Relaxed structures from a DFT study of the reaction O-H* + SiH(NMe2)3 → O-SiH(NMe2)2* + HNMe2 (first ligand exchange) on α-cristobalite SiO2(101) with 4.9 single silanols per nm²

They can include metastable forms and reference structures, such as a clean host or a free molecule. Learned potentials proposed many of the starting structures, and made any amorphous part.

A slab (C6H35N3O64Si33), relaxed in r2SCAN+rVV10 with the first 40 atoms held:
141
Lattice="12.8567 0 0 -2.0524 12.6918 0 0 0 27.5" pbc="T T F"
H 7.08 2.814 6
H 3.353 5.987 6
H -0.375 9.16 6
H 8.755 12.333 6
H 1.73 0.184 6.474
H 10.859 3.357 6.474
H 7.132 6.53 6.474
H 3.405 9.703 6.474
O 5.86 1.102 7.332
O 2.133 4.275 7.332
O 11.262 7.448 7.332
O 7.535 10.621 7.332
Si 6.589 2.542 7.355
Si 2.862 5.715 7.355
Si -0.866 8.888 7.355
Si 8.264 12.061 7.355
Si 2.254 0.295 7.843
O 9.267 0.518 7.773
Si 11.383 3.467 7.843
O 5.539 3.691 7.773
Si 7.656 6.64 7.843
O 1.812 6.864 7.773
Si 3.929 9.813 7.843
O 10.941 10.037 7.773
O 0 2.816 7.898
O 9.129 5.989 7.898
O 5.402 9.162 7.898
O 1.675 12.335 7.898
Si 5.232 0.017 8.345
O 2.383 1.84 8.29
Si 1.505 3.19 8.345
O 11.512 5.013 8.29
Si 10.634 6.363 8.345
O 7.785 8.186 8.29
Si 6.907 9.536 8.345
O 4.058 11.358 8.29
O 7.806 2.577 8.414
O 4.078 5.75 8.414
O 0.351 8.923 8.414
O 9.481 12.096 8.414
Si 10.775 11.238 8.847
Si 9.107 1.72 8.852
O 10.408 2.678 8.862
Si 5.378 4.892 8.855
O 6.68 5.847 8.863
Si 1.65 8.067 8.856
O 2.954 9.019 8.864
O -0.774 12.187 8.866
O 5.269 0.625 9.838
O 1.535 3.827 9.826
O 10.66 7.002 9.825
O 6.919 10.187 9.818
O 10.519 10.665 10.335
O 8.937 1.149 10.352
O 5.187 4.323 10.358
O 1.458 7.513 10.363
O 0.109 2.127 11.227
O 9.188 5.341 11.228
O 5.485 8.512 11.234
Si 4.617 0.382 11.291
Si 0.873 3.556 11.266
Si 9.989 6.748 11.265
Si 6.255 9.94 11.262
O 1.76 11.67 11.285
O 3.605 1.607 11.593
O -0.162 4.746 11.612
O 8.976 7.955 11.611
O 5.236 11.139 11.615
Si 9.407 1.368 11.887
Si 5.656 4.528 11.897
Si 1.92 7.708 11.905
Si 11.042 10.84 11.853
O -0.352 10.188 11.99
O 10.879 0.759 12.149
O 7.131 3.924 12.142
O 3.403 7.116 12.14
O 9.524 2.937 12.258
O 5.765 6.094 12.277
O 2 9.259 12.344
O -1.67 12.397 12.264
O 5.764 0.398 12.429
Si 12.434 1.1 12.372
O 2.029 3.573 12.399
Si 8.678 4.304 12.372
O 11.15 6.742 12.393
Si 4.951 7.485 12.375
O 7.429 9.959 12.372
Si 1.153 10.641 12.384
Si 3.358 2.713 12.748
Si -0.385 5.88 12.748
Si 8.731 9.084 12.745
O 8.349 0.602 12.829
O 4.61 3.735 12.845
O 0.892 6.866 12.832
O 10.011 10.07 12.839
Si 5.058 12.256 12.786
O -0.168 1.789 13.832
O 8.906 4.997 13.834
O 5.163 8.183 13.833
O 1.247 11.386 13.813
H 0.755 1.789 14.124
H 6.078 8.244 14.143
H 3.356 1.052 14.235
O 3.019 1.954 14.152
H 9.808 4.935 14.177
O -0.72 5.16 14.174
O 8.356 8.379 14.165
O 4.955 11.555 14.238
H -0.388 4.263 14.296
H 8.708 7.498 14.332
H 4.7 10.627 14.265
H -0.804 8.521 14.529
H 0.817 10.94 14.612
H 2.776 7.616 14.861
H 11.026 10.806 15.041
H 2.4 9.32 15.143
H 10.483 6.951 15.469
H -0.914 12.263 15.457
C 2.476 8.344 15.623
C -1.194 11.262 15.802
Si -0.27 8.716 15.902
H 1.541 5.882 16.048
N 0.005 10.445 16.017
N 1.225 7.966 16.253
H 3.289 8.39 16.36
C 10.407 7.128 16.543
H -1.782 11.366 16.722
H 1.3 11.96 16.704
C 1.283 6.628 16.813
H 9.377 7.423 16.781
N 11.348 8.153 16.935
H 10.608 6.171 17.046
C 0.863 11.018 17.053
H 0.321 6.352 17.245
H 1.67 10.33 17.297
H 2.043 6.574 17.601
H 0.301 11.234 17.971
C 11.366 8.41 18.359
H -0.767 9.192 18.596
H 10.381 8.743 18.709
H -1.216 7.517 18.938

A slab (C6H35N3O64Si33), relaxed in r2SCAN+rVV10 with the first 40 atoms held:
141
Lattice="12.8567 0 0 -2.0524 12.6918 0 0 0 27.5" pbc="T T F"
H 7.08 2.814 6
H 3.353 5.987 6
H -0.375 9.16 6
H 8.755 12.333 6
H 1.73 0.184 6.474
H 10.859 3.357 6.474
H 7.132 6.53 6.474
H 3.405 9.703 6.474
O 5.86 1.102 7.332
O 2.133 4.275 7.332
O 11.262 7.448 7.332
O 7.535 10.621 7.332
Si 6.589 2.542 7.355
Si 2.862 5.715 7.355
Si -0.866 8.888 7.355
Si 8.264 12.061 7.355
Si 2.254 0.295 7.843
O 9.267 0.518 7.773
Si 11.383 3.467 7.843
O 5.539 3.691 7.773
Si 7.656 6.64 7.843
O 1.812 6.864 7.773
Si 3.929 9.813 7.843
O 10.941 10.037 7.773
O 0 2.816 7.898
O 9.129 5.989 7.898
O 5.402 9.162 7.898
O 1.675 12.335 7.898
Si 5.232 0.017 8.345
O 2.383 1.84 8.29
Si 1.505 3.19 8.345
O 11.512 5.013 8.29
Si 10.634 6.363 8.345
O 7.785 8.186 8.29
Si 6.907 9.536 8.345
O 4.058 11.358 8.29
O 7.806 2.577 8.414
O 4.078 5.75 8.414
O 0.351 8.923 8.414
O 9.481 12.096 8.414
Si 10.775 11.239 8.847
Si 9.106 1.72 8.851
O 10.407 2.677 8.864
Si 5.373 4.891 8.851
O 6.682 5.841 8.866
Si 1.653 8.068 8.853
O 2.955 9.022 8.863
O -0.773 12.188 8.865
O 5.287 0.629 9.835
O 1.533 3.83 9.826
O 10.657 6.97 9.843
O 6.931 10.187 9.818
O 5.139 4.316 10.342
O 10.53 10.667 10.336
O 8.928 1.151 10.352
O 1.479 7.51 10.359
O 0.126 2.122 11.228
O 5.565 8.459 11.229
Si 4.644 0.367 11.288
Si 0.892 3.549 11.276
O 9.215 5.333 11.313
Si 10.037 6.73 11.311
Si 6.29 9.908 11.266
O 1.79 11.656 11.268
O 3.625 1.581 11.6
O 5.24 11.077 11.634
O -0.141 4.731 11.65
O 9.033 7.943 11.664
Si 11.077 10.844 11.845
Si 9.415 1.334 11.885
Si 5.657 4.48 11.866
Si 1.971 7.708 11.89
O 7.126 3.825 12.009
O -0.318 10.182 11.966
O 10.895 0.731 12.107
O 3.453 7.109 12.109
O 9.51 2.893 12.31
O 5.803 6.035 12.278
O 2.051 9.26 12.328
O -1.635 12.4 12.259
O 5.794 0.371 12.423
Si 12.443 1.09 12.36
O 2.06 3.551 12.393
Si 8.641 4.253 12.365
O 11.209 6.716 12.422
Si 5.007 7.439 12.365
O 7.469 9.95 12.369
Si 1.186 10.629 12.368
O 8.378 0.54 12.828
Si 3.377 2.684 12.755
Si -0.309 5.877 12.789
O 0.95 6.884 12.827
Si 8.777 9.098 12.768
O 10.056 10.084 12.846
Si 5.073 12.209 12.79
O 4.638 3.697 12.851
O -0.219 1.776 13.829
O 8.772 4.963 13.829
O 5.216 8.132 13.827
O 1.268 11.371 13.801
H 0.696 1.842 14.137
H 6.131 8.198 14.138
H 3.339 1.005 14.216
O 3.045 1.925 14.159
O 8.392 8.45 14.211
O 4.958 11.526 14.25
H -0.647 4.267 14.289
O -0.442 5.207 14.26
H 4.713 10.596 14.283
H 8.921 7.711 14.53
H -0.754 8.486 14.479
H 8.555 4.431 14.598
H 0.835 10.916 14.592
H 2.798 7.535 14.867
H 11.034 10.768 15.028
H 2.41 9.246 15.084
H 10.58 6.799 15.421
H -0.903 12.223 15.441
C 2.492 8.289 15.601
C -1.183 11.222 15.786
Si -0.249 8.672 15.864
N 0.014 10.403 15.998
H 1.557 5.837 16.14
N 1.241 7.928 16.242
H 3.302 8.37 16.338
C 10.461 7.031 16.483
H 9.413 7.291 16.689
H -1.767 11.328 16.709
H 1.31 11.916 16.683
C 1.306 6.619 16.867
N 11.345 8.108 16.869
H 10.681 6.101 17.029
C 0.877 10.972 17.032
H 0.348 6.364 17.318
H 1.687 10.283 17.265
H 2.07 6.611 17.654
H 0.321 11.183 17.954
C 11.314 8.402 18.286
H -0.864 9.224 18.519
H 10.306 8.696 18.603
H 11.615 7.537 18.897

A slab (C6H35N3O64Si33), relaxed in r2SCAN+rVV10 with the first 40 atoms held:
141
Lattice="12.8567 0 0 -2.0524 12.6918 0 0 0 27.5" pbc="T T F"
H 7.08 2.814 6
H 3.353 5.987 6
H -0.375 9.16 6
H 8.755 12.333 6
H 1.73 0.184 6.474
H 10.859 3.357 6.474
H 7.132 6.53 6.474
H 3.405 9.703 6.474
O 5.86 1.102 7.332
O 2.133 4.275 7.332
O 11.262 7.448 7.332
O 7.535 10.621 7.332
Si 6.589 2.542 7.355
Si 2.862 5.715 7.355
Si -0.866 8.888 7.355
Si 8.264 12.061 7.355
Si 2.254 0.295 7.843
O 9.267 0.518 7.773
Si 11.383 3.467 7.843
O 5.539 3.691 7.773
Si 7.656 6.64 7.843
O 1.812 6.864 7.773
Si 3.929 9.813 7.843
O 10.941 10.037 7.773
O 0 2.816 7.898
O 9.129 5.989 7.898
O 5.402 9.162 7.898
O 1.675 12.335 7.898
Si 5.232 0.017 8.345
O 2.383 1.84 8.29
Si 1.505 3.19 8.345
O 11.512 5.013 8.29
Si 10.634 6.363 8.345
O 7.785 8.186 8.29
Si 6.907 9.536 8.345
O 4.058 11.358 8.29
O 7.806 2.577 8.414
O 4.078 5.75 8.414
O 0.351 8.923 8.414
O 9.481 12.096 8.414
Si 9.102 1.719 8.846
Si 10.775 11.239 8.85
O 10.409 2.67 8.865
Si 5.38 4.892 8.854
O 6.681 5.849 8.862
Si 1.651 8.067 8.856
O 2.954 9.02 8.863
O -0.774 12.188 8.867
O 5.274 0.628 9.836
O 1.54 3.792 9.844
O 10.669 7 9.827
O 6.935 10.193 9.814
O 8.867 1.142 10.332
O 10.526 10.678 10.344
O 5.206 4.323 10.355
O 1.465 7.512 10.364
O 9.26 5.289 11.227
O 5.512 8.493 11.203
Si 4.631 0.381 11.293
O 0.12 2.126 11.301
Si 0.919 3.536 11.309
Si 10.02 6.717 11.271
Si 6.273 9.923 11.253
O 1.767 11.672 11.275
O 3.629 1.605 11.614
O -0.106 4.741 11.645
O 8.981 7.898 11.632
O 5.243 11.105 11.617
Si 9.394 1.316 11.849
Si 5.694 4.528 11.888
Si 1.947 7.712 11.899
Si 11.046 10.827 11.867
O 10.861 0.657 11.984
O -0.339 10.192 11.992
O 7.171 3.917 12.121
O 3.43 7.117 12.123
O 9.548 2.874 12.256
O 5.807 6.095 12.268
O 2.022 9.265 12.333
O -1.698 12.373 12.338
O 5.786 0.375 12.424
Si 12.376 1.064 12.359
O 2.076 3.545 12.436
Si 8.724 4.258 12.364
O 11.187 6.733 12.394
Si 4.982 7.477 12.354
O 7.449 9.931 12.363
Si 1.17 10.643 12.375
Si 8.74 9.046 12.747
O 8.371 0.553 12.831
Si 3.421 2.702 12.79
O 4.651 3.754 12.842
Si -0.342 5.886 12.762
O 0.928 6.879 12.843
O 10.029 10.021 12.841
Si 5.066 12.22 12.788
O 12.489 1.8 13.812
O 8.957 4.941 13.83
O 5.194 8.192 13.806
O 1.268 11.389 13.805
H 6.108 8.236 14.123
H 3.367 1.004 14.214
O 3.25 1.962 14.219
H 9.865 4.898 14.159
O -0.679 5.187 14.2
O 8.352 8.362 14.175
H 4.742 10.572 14.246
O 4.956 11.511 14.236
H -0.264 4.333 14.364
H 8.702 7.483 14.356
H -0.775 8.534 14.527
H 12.39 1.256 14.596
H 0.856 10.94 14.607
H 2.848 7.674 14.838
H 11.079 10.807 15.039
H 2.449 9.366 15.167
H 10.499 6.98 15.446
H -0.853 12.258 15.474
C 2.533 8.376 15.619
C -1.148 11.257 15.809
Si -0.222 8.706 15.896
H 1.633 5.894 15.974
N 0.046 10.437 16.028
N 1.281 7.967 16.228
H 3.338 8.41 16.364
C 10.454 7.114 16.528
H -1.743 11.355 16.726
H 1.33 11.953 16.732
C 1.354 6.616 16.754
H 9.434 7.403 16.808
N 11.413 8.118 16.935
H 10.665 6.136 16.985
C 0.899 11.005 17.072
H 0.392 6.314 17.168
H 1.711 10.319 17.307
H 2.108 6.554 17.549
H 0.335 11.206 17.992
C 11.476 8.312 18.368
H -0.635 9.068 18.619
H 10.507 8.645 18.761
H -1.109 7.387 18.899

A slab (C6H35N3O64Si33), relaxed in r2SCAN+rVV10 with the first 40 atoms held:
141
Lattice="12.8567 0 0 -2.0524 12.6918 0 0 0 27.5" pbc="T T F"
H 7.08 2.814 6
H 3.353 5.987 6
H -0.375 9.16 6
H 8.755 12.333 6
H 1.73 0.184 6.474
H 10.859 3.357 6.474
H 7.132 6.53 6.474
H 3.405 9.703 6.474
O 5.86 1.102 7.332
O 2.133 4.275 7.332
O 11.262 7.448 7.332
O 7.535 10.621 7.332
Si 6.589 2.542 7.355
Si 2.862 5.715 7.355
Si -0.866 8.888 7.355
Si 8.264 12.061 7.355
Si 2.254 0.294 7.843
O 9.266 0.518 7.774
Si 11.383 3.467 7.843
O 5.539 3.691 7.774
Si 7.656 6.64 7.843
O 1.812 6.864 7.774
Si 3.929 9.813 7.843
O 10.942 10.037 7.774
O 0 2.816 7.898
O 9.129 5.989 7.898
O 5.402 9.162 7.898
O 1.675 12.335 7.898
Si 5.232 0.017 8.345
O 2.383 1.84 8.29
Si 1.505 3.19 8.345
O 11.512 5.013 8.29
Si 10.634 6.363 8.345
O 7.785 8.186 8.29
Si 6.907 9.536 8.345
O 4.058 11.358 8.29
O 7.806 2.577 8.414
O 4.078 5.75 8.414
O 0.351 8.923 8.414
O 9.48 12.096 8.414
Si 9.107 1.719 8.854
O 10.407 2.677 8.864
Si 5.379 4.895 8.853
O 6.681 5.849 8.863
Si 1.649 8.064 8.852
O 2.952 9.02 8.864
Si 10.778 11.237 8.852
O -0.775 12.191 8.865
O 5.216 0.639 9.84
O 1.525 3.836 9.818
O 10.657 7.005 9.824
O 6.95 10.186 9.817
O 1.454 7.474 10.343
O 10.565 10.659 10.345
O 8.928 1.144 10.354
O 5.197 4.345 10.361
O 0.075 2.159 11.233
O 9.212 5.338 11.245
O 5.456 8.525 11.188
Si 6.254 9.936 11.241
Si 4.569 0.428 11.307
Si 0.854 3.581 11.257
Si 9.99 6.759 11.266
O 1.72 11.709 11.322
O -0.178 4.784 11.581
O 8.966 7.96 11.602
O 5.24 11.149 11.557
O 3.582 1.652 11.668
Si 9.398 1.351 11.892
Si 5.665 4.568 11.896
Si 1.924 7.691 11.878
Si 11.047 10.859 11.879
O 3.404 7.094 12.124
O -0.35 10.215 12.099
O 10.872 0.756 12.156
O 7.133 3.956 12.151
O 2.037 9.257 12.238
O 9.496 2.916 12.275
O 5.791 6.137 12.28
Si 4.942 7.508 12.346
O -1.672 12.422 12.254
O 5.758 0.421 12.409
Si 12.427 1.119 12.378
O 2.005 3.615 12.383
Si 8.685 4.304 12.384
O 11.148 6.779 12.397
O 7.395 9.935 12.388
Si 1.181 10.62 12.401
Si -0.391 5.901 12.736
Si 8.724 9.086 12.744
Si 5.03 12.244 12.734
O 8.348 0.556 12.832
Si 3.339 2.791 12.806
O 4.603 3.809 12.841
O 0.885 6.891 12.829
O 9.985 10.091 12.832
O -0.179 1.802 13.838
O 5.149 8.256 13.787
O 8.932 4.98 13.851
O 1.301 11.197 13.909
O -0.737 5.163 14.15
H 6.047 8.217 14.145
O 4.761 11.476 14.143
H 0.729 1.751 14.173
O 3.021 2.163 14.25
H 9.848 4.947 14.162
O 8.378 8.364 14.164
H 4.941 10.528 14.167
H 2.178 11.44 14.222
H -0.368 4.282 14.282
H 8.747 7.487 14.315
H 6.5 2.522 14.521
H 4.272 5.787 14.752
H 3.689 2.2 15.016
H 6.686 6.324 15.103
H 5.507 0.433 15.315
H 8.598 1.869 15.27
H 3.587 4.383 15.564
C 4.295 5.202 15.678
Si 6.141 3.083 15.845
N 5.631 4.711 15.968
C 6.595 5.792 16.059
H 4.017 0.142 16.232
C 4.972 0.677 16.232
N 4.732 2.123 16.306
C 8.744 2.214 16.293
H 9.603 2.902 16.302
H 7.58 5.405 16.314
H 3.942 5.855 16.486
N 7.548 2.866 16.786
H 6.289 6.517 16.823
H 9.011 1.345 16.908
H 5.572 0.319 17.078
H 3.022 2.005 17.527
C 4.02 2.454 17.541
H 3.914 3.532 17.646
C 7.666 3.347 18.145
H 8.508 4.047 18.249
H 4.547 2.071 18.424
H 6.758 3.874 18.444
H 7.836 2.524 18.852

A slab (C4H28N2O64Si33), relaxed in r2SCAN+rVV10 with the first 40 atoms held:
131
Lattice="12.8567 0 0 -2.0524 12.6918 0 0 0 27.5" pbc="T T F"
H 7.08 2.814 6
H 3.353 5.987 6
H -0.375 9.16 6
H 8.755 12.333 6
H 1.73 0.184 6.474
H 10.859 3.357 6.474
H 7.132 6.53 6.474
H 3.405 9.703 6.474
O 5.86 1.102 7.332
O 2.133 4.275 7.332
O 11.262 7.448 7.332
O 7.535 10.621 7.332
Si 6.589 2.542 7.355
Si 2.862 5.715 7.355
Si -0.866 8.888 7.355
Si 8.264 12.061 7.355
Si 2.254 0.295 7.843
O 9.267 0.518 7.773
Si 11.383 3.467 7.843
O 5.539 3.691 7.773
Si 7.656 6.64 7.843
O 1.812 6.864 7.773
Si 3.929 9.813 7.843
O 10.941 10.037 7.773
O 0 2.816 7.898
O 9.129 5.989 7.898
O 5.402 9.162 7.898
O 1.675 12.335 7.898
Si 5.232 0.017 8.345
O 2.383 1.84 8.29
Si 1.505 3.19 8.345
O 11.512 5.013 8.29
Si 10.634 6.363 8.345
O 7.785 8.186 8.29
Si 6.907 9.536 8.345
O 4.058 11.358 8.29
O 7.806 2.577 8.414
O 4.078 5.75 8.414
O 0.351 8.923 8.414
O 9.481 12.096 8.414
Si 9.107 1.721 8.848
O 10.407 2.678 8.863
Si 5.376 4.888 8.855
O 6.678 5.846 8.865
Si 1.651 8.069 8.861
O 2.957 9.018 8.862
Si 10.776 11.238 8.851
O -0.775 12.19 8.865
O 5.28 0.655 9.821
O 1.533 3.83 9.824
O 10.657 7.001 9.825
O 6.907 10.161 9.833
O 8.93 1.148 10.347
O 5.182 4.289 10.345
O 10.538 10.672 10.344
O 1.462 7.55 10.384
Si 4.591 0.376 11.246
O 0.07 2.165 11.232
O 9.16 5.362 11.23
O 1.769 11.645 11.189
Si 0.865 3.576 11.265
Si 9.974 6.763 11.261
O 5.488 8.512 11.313
Si 6.263 9.935 11.293
O 3.553 1.578 11.551
O -0.141 4.792 11.605
O 8.974 7.981 11.6
O 5.255 11.15 11.632
Si 9.401 1.383 11.877
Si 5.639 4.487 11.887
Si 1.913 7.746 11.932
Si 11.053 10.868 11.866
O -0.332 10.243 12.025
O 10.863 0.762 12.15
O 7.123 3.902 12.144
O 9.526 2.953 12.237
O 3.381 7.126 12.176
O 5.727 6.052 12.253
O -1.675 12.432 12.257
O 5.736 0.407 12.389
Si 12.415 1.124 12.373
O 2.025 3.567 12.395
Si 8.664 4.31 12.365
O 11.128 6.752 12.396
Si 4.94 7.452 12.418
O 2.012 9.296 12.389
O 7.444 9.975 12.396
Si 1.182 10.689 12.373
Si 3.333 2.67 12.726
O 8.33 0.633 12.821
O 4.607 3.666 12.833
Si -0.394 5.909 12.75
Si 8.751 9.098 12.754
O 10.029 10.085 12.846
Si 5.039 12.289 12.759
O 0.856 6.928 12.852
O 1.27 11.531 13.748
O -0.2 1.813 13.834
O 8.888 4.989 13.834
O 5.16 8.045 13.911
H 3.16 0.91 14.072
O 3.01 1.87 14.111
H 0.711 1.772 14.158
H 9.798 4.963 14.16
O -0.734 5.172 14.165
H 6.068 8.224 14.187
O 8.406 8.369 14.17
O 4.856 11.594 14.194
H -0.393 4.278 14.285
H 8.716 7.464 14.288
H 1.944 11.338 14.5
H 5.942 1.529 14.567
H 3.424 9.184 15.005
H 1.728 9.232 15.512
C 6.176 1.771 15.603
H 6.984 2.512 15.6
C 2.741 9.556 15.768
N 2.792 11.027 15.826
Si 4.423 11.692 15.757
H 5.285 2.241 16.038
N 6.572 0.586 16.344
H 5.311 10.832 16.571
H 3.014 9.106 16.73
H 0.887 11.226 16.686
C 1.914 11.546 16.88
H 1.941 12.636 16.887
C 6.878 0.856 17.735
H 7.676 1.603 17.815
H 2.2 11.181 17.876
H 5.164 12.64 18.237
H 6.004 1.24 18.278

A slab (C4H28N2O64Si33), relaxed in r2SCAN+rVV10 with the first 40 atoms held:
131
Lattice="12.8567 0 0 -2.0524 12.6918 0 0 0 27.5" pbc="T T F"
H 7.08 2.814 6
H 3.353 5.987 6
H -0.375 9.16 6
H 8.755 12.333 6
H 1.73 0.184 6.474
H 10.859 3.357 6.474
H 7.132 6.53 6.474
H 3.405 9.703 6.474
O 5.86 1.102 7.332
O 2.133 4.275 7.332
O 11.262 7.448 7.332
O 7.535 10.621 7.332
Si 6.589 2.542 7.355
Si 2.862 5.715 7.355
Si -0.866 8.888 7.355
Si 8.264 12.061 7.355
Si 2.254 0.295 7.843
O 9.267 0.518 7.773
Si 11.383 3.467 7.843
O 5.539 3.691 7.773
Si 7.656 6.64 7.843
O 1.812 6.864 7.773
Si 3.929 9.813 7.843
O 10.941 10.037 7.773
O 0 2.816 7.898
O 9.129 5.989 7.898
O 5.402 9.162 7.898
O 1.675 12.335 7.898
Si 5.232 0.017 8.345
O 2.383 1.84 8.29
Si 1.505 3.19 8.345
O 11.512 5.013 8.29
Si 10.634 6.363 8.345
O 7.785 8.186 8.29
Si 6.907 9.536 8.345
O 4.058 11.358 8.29
O 7.806 2.577 8.414
O 4.078 5.75 8.414
O 0.351 8.923 8.414
O 9.481 12.096 8.414
Si 10.774 11.237 8.846
Si 9.109 1.72 8.853
O 10.408 2.679 8.863
Si 5.376 4.891 8.859
O 6.681 5.845 8.864
Si 1.65 8.065 8.853
O 2.954 9.018 8.865
O -0.774 12.187 8.866
O 5.239 0.649 9.838
O 1.524 3.853 9.808
O 10.67 7.003 9.824
O 6.95 10.161 9.827
O 10.52 10.654 10.329
O 8.948 1.151 10.356
O 5.182 4.33 10.366
O 1.451 7.502 10.357
O 0.146 2.129 11.225
O 9.218 5.316 11.214
O 5.507 8.472 11.235
O 1.786 11.638 11.226
Si 4.617 0.37 11.305
Si 0.889 3.569 11.256
Si 10 6.734 11.259
Si 6.285 9.895 11.266
O -0.162 4.744 11.617
O 8.976 7.931 11.604
O 5.265 11.098 11.59
O 3.591 1.547 11.72
Si 11.046 10.831 11.846
Si 9.428 1.355 11.891
Si 5.659 4.507 11.907
Si 1.926 7.686 11.894
O -0.342 10.177 11.977
O 10.908 0.766 12.146
O 7.145 3.916 12.121
O 3.405 7.088 12.118
O -1.654 12.388 12.243
O 9.525 2.92 12.285
O 2.076 3.624 12.341
O 5.764 6.069 12.319
O 2.026 9.241 12.323
Si 1.176 10.612 12.318
O 5.793 0.351 12.415
Si 12.467 1.103 12.37
Si 8.688 4.295 12.364
O 11.156 6.743 12.393
Si 4.948 7.458 12.377
O 7.44 9.912 12.398
O 8.379 0.557 12.82
Si 3.341 2.723 12.814
Si -0.383 5.877 12.752
O 0.888 6.875 12.839
Si 8.759 9.049 12.756
O 10.03 10.049 12.836
Si 5.088 12.211 12.759
O 4.643 3.692 12.864
O 1.28 11.356 13.744
O -0.121 1.786 13.826
O 8.904 5.015 13.816
O 5.13 8.185 13.831
H 0.816 1.863 14.081
O 2.86 2.161 14.244
H 9.803 4.958 14.168
O -0.724 5.174 14.183
H 6.027 8.178 14.19
O 8.445 8.318 14.177
H 4.881 10.509 14.176
O 4.962 11.47 14.196
H -0.36 4.295 14.335
H 8.714 7.395 14.257
H 3.121 1.336 14.759
H -0.987 11.755 14.966
Si 0.437 11.414 15.149
H 1.767 8.287 15.439
H 3.149 12.354 15.363
H -0.713 8.209 15.573
H 2.594 9.81 15.789
N 3.217 0.101 15.93
N 0.496 9.906 15.924
H 11.27 9.675 16.046
C 1.748 9.182 16.074
C 4.657 0.078 16.209
C -0.675 9.101 16.214
H 5.014 1.098 16.377
H 1.4 0.704 16.808
C 2.463 0.662 17.052
H 1.896 8.864 17.113
H 2.838 12.179 17.104
H 2.806 1.681 17.249
H -0.67 8.76 17.256
H 2.588 0.073 17.969

A slab (C4H28N2O64Si33), relaxed in r2SCAN+rVV10 with the first 40 atoms held:
131
Lattice="12.8567 0 0 -2.0524 12.6918 0 0 0 27.5" pbc="T T F"
H 7.08 2.814 6
H 3.353 5.987 6
H -0.375 9.16 6
H 8.755 12.333 6
H 1.73 0.184 6.474
H 10.859 3.357 6.474
H 7.132 6.53 6.474
H 3.405 9.703 6.474
O 5.86 1.102 7.332
O 2.133 4.275 7.332
O 11.262 7.448 7.332
O 7.535 10.621 7.332
Si 6.589 2.542 7.355
Si 2.862 5.715 7.355
Si -0.866 8.888 7.355
Si 8.264 12.061 7.355
Si 2.254 0.295 7.843
O 9.267 0.518 7.773
Si 11.383 3.467 7.843
O 5.539 3.691 7.773
Si 7.656 6.64 7.843
O 1.812 6.864 7.773
Si 3.929 9.813 7.843
O 10.941 10.037 7.773
O 0 2.816 7.898
O 9.129 5.989 7.898
O 5.402 9.162 7.898
O 1.675 12.335 7.898
Si 5.232 0.017 8.345
O 2.383 1.84 8.29
Si 1.505 3.19 8.345
O 11.512 5.013 8.29
Si 10.634 6.363 8.345
O 7.785 8.186 8.29
Si 6.907 9.536 8.345
O 4.058 11.358 8.29
O 7.806 2.577 8.414
O 4.078 5.75 8.414
O 0.351 8.923 8.414
O 9.481 12.096 8.414
Si 10.775 11.238 8.847
Si 9.109 1.721 8.852
O 10.408 2.679 8.863
Si 5.376 4.891 8.859
O 6.681 5.845 8.864
Si 1.65 8.065 8.853
O 2.954 9.019 8.865
O -0.773 12.186 8.866
O 5.239 0.646 9.839
O 1.522 3.853 9.808
O 10.671 7.004 9.823
O 6.95 10.162 9.826
O 10.519 10.663 10.334
O 8.951 1.152 10.356
O 5.182 4.331 10.366
O 1.454 7.499 10.356
O 0.147 2.128 11.231
O 9.212 5.322 11.212
O 5.496 8.48 11.233
O 1.774 11.648 11.235
Si 4.612 0.377 11.306
Si 0.885 3.572 11.256
Si 9.996 6.738 11.257
Si 6.279 9.9 11.262
O -0.169 4.746 11.611
O 8.972 7.937 11.596
O 5.263 11.109 11.582
O 3.592 1.561 11.714
Si 9.427 1.361 11.892
Si 5.656 4.512 11.907
Si 1.922 7.687 11.895
Si 11.04 10.835 11.854
O -0.348 10.181 11.982
O 7.141 3.921 12.125
O 3.401 7.092 12.13
O 10.907 0.773 12.155
O 9.522 2.927 12.282
O 2.073 3.635 12.339
O 5.763 6.076 12.314
O 2.022 9.244 12.314
Si 1.17 10.614 12.322
O -1.66 12.389 12.264
O 5.787 0.355 12.42
Si 12.466 1.108 12.38
Si 8.685 4.301 12.364
O 11.149 6.746 12.393
Si 4.946 7.464 12.378
O 7.431 9.916 12.397
Si -0.39 5.878 12.748
O 8.373 0.566 12.818
Si 3.337 2.733 12.813
O 0.882 6.875 12.835
Si 8.749 9.05 12.753
O 10.02 10.049 12.837
Si 5.085 12.217 12.754
O 4.639 3.702 12.866
O -0.119 1.798 13.833
O 8.904 5.021 13.815
O 5.14 8.192 13.831
O 1.284 11.345 13.754
H 0.819 1.879 14.083
O 2.853 2.165 14.237
H 9.805 4.967 14.164
O -0.731 5.167 14.175
H 8.703 7.389 14.247
H 6.04 8.171 14.185
O 8.424 8.309 14.166
H 4.943 10.506 14.173
O 4.956 11.47 14.188
H -0.379 4.281 14.317
H 3.121 1.339 14.76
H -0.916 11.618 15.139
H 2.727 9.644 15.171
Si 0.541 11.383 15.208
H 3.189 12.392 15.352
H 1.864 8.137 15.484
N 3.258 0.145 15.919
C 2.045 9.15 15.863
N 0.799 9.889 15.97
C 4.701 0.144 16.186
H 5.052 1.173 16.314
H -0.394 8.243 16.506
H 1.439 0.701 16.825
H 2.546 9.063 16.835
C -0.176 9.264 16.842
H -1.111 9.827 16.836
C 2.509 0.714 17.04
H 2.891 12.277 17.099
H 2.812 1.754 17.192
H 0.182 9.206 17.878
H 2.686 0.167 17.975
